Relaxed surfaces of SmNb4S8 (P63/mmc)

Miller indices refer to the conventional cell with roughly a = 6.7 Å, c = 14.0 Å. A slab's termination, or an adsorbate's site, needn't be the most stable one. Unless it was free, the lattice is the bulk crystal's, which may come from another functional.

A (0001) slab (16 Nb, 32 S and 4 Sm atoms), relaxed in r2SCAN:
52
Lattice="6.7321 0 0 0 11.6603 0 0 0 29.5105" pbc="T T F"
Sm 0 11.639 8.077
S 3.366 9.719 9.627
S 1.728 1.005 9.679
S 5.004 1.005 9.679
S 0 3.895 9.67
S 3.366 3.909 9.705
S 1.686 6.804 9.701
S 5.046 6.804 9.701
S 0 9.64 9.677
Nb 1.659 2.963 11.246
Nb 5.073 2.963 11.246
Nb 0 5.812 11.228
Nb 3.366 5.847 11.228
Nb 1.755 8.751 11.231
Nb 4.977 8.751 11.231
Nb 3.366 11.59 11.245
Nb 0 11.651 11.241
S 1.707 0.984 12.785
S 5.025 0.984 12.785
S 0 3.896 12.809
S 3.366 3.886 12.81
S 1.666 6.82 12.799
S 5.066 6.82 12.799
S 0 9.673 12.772
S 3.366 9.719 12.829
Sm 0 11.634 14.733
Sm 3.366 5.856 14.778
S 0 1.944 16.701
S 3.366 1.934 16.702
S 1.659 4.846 16.726
S 5.073 4.846 16.726
S 0 7.771 16.682
S 3.366 7.817 16.738
S 1.7 10.67 16.712
S 5.032 10.67 16.712
Nb 3.366 0.018 18.282
Nb 1.707 2.867 18.264
Nb 5.026 2.867 18.264
Nb 3.366 5.839 18.27
Nb 0 5.9 18.266
Nb 1.611 8.739 18.279
Nb 5.121 8.739 18.279
Nb 0 11.643 18.282
S 0 1.921 19.805
S 3.366 1.936 19.84
S 1.638 4.825 19.831
S 5.094 4.825 19.831
S 3.366 7.85 19.834
S 1.68 10.687 19.809
S 5.052 10.687 19.809
S 0 7.772 19.883
Sm 3.366 5.852 21.434

A (0001) slab (8 Nb, 16 S and 2 Sm atoms, net moment 0.4 μB), relaxed in r2SCAN with the first 10 atoms held:
26
Lattice="6.7321 0 0 -3.366 5.8301 0 0 0 27.5868" pbc="T T F"
Nb 0 0 11.243
Nb -1.623 2.95 11.243
Nb 1.623 2.95 11.243
Nb 0 5.76 11.243
S 1.704 0.984 12.792
S 5.028 0.984 12.792
S 0 3.887 12.832
S 3.366 3.863 12.792
Sm 0 0 14.755
S 3.366 1.943 16.679
Sm 0 0 8.013
S 0 3.887 9.623
S 1.721 0.994 9.682
S 5.011 0.994 9.682
S 3.366 3.843 9.682
S 0 1.961 16.713
S -1.667 4.849 16.713
S 1.667 4.849 16.713
Nb 0 0 18.288
Nb 3.366 0.063 18.278
Nb 1.738 2.883 18.278
Nb 4.994 2.883 18.278
S 3.366 1.943 19.845
S 0 1.956 19.788
S -1.672 4.852 19.788
S 1.672 4.852 19.788
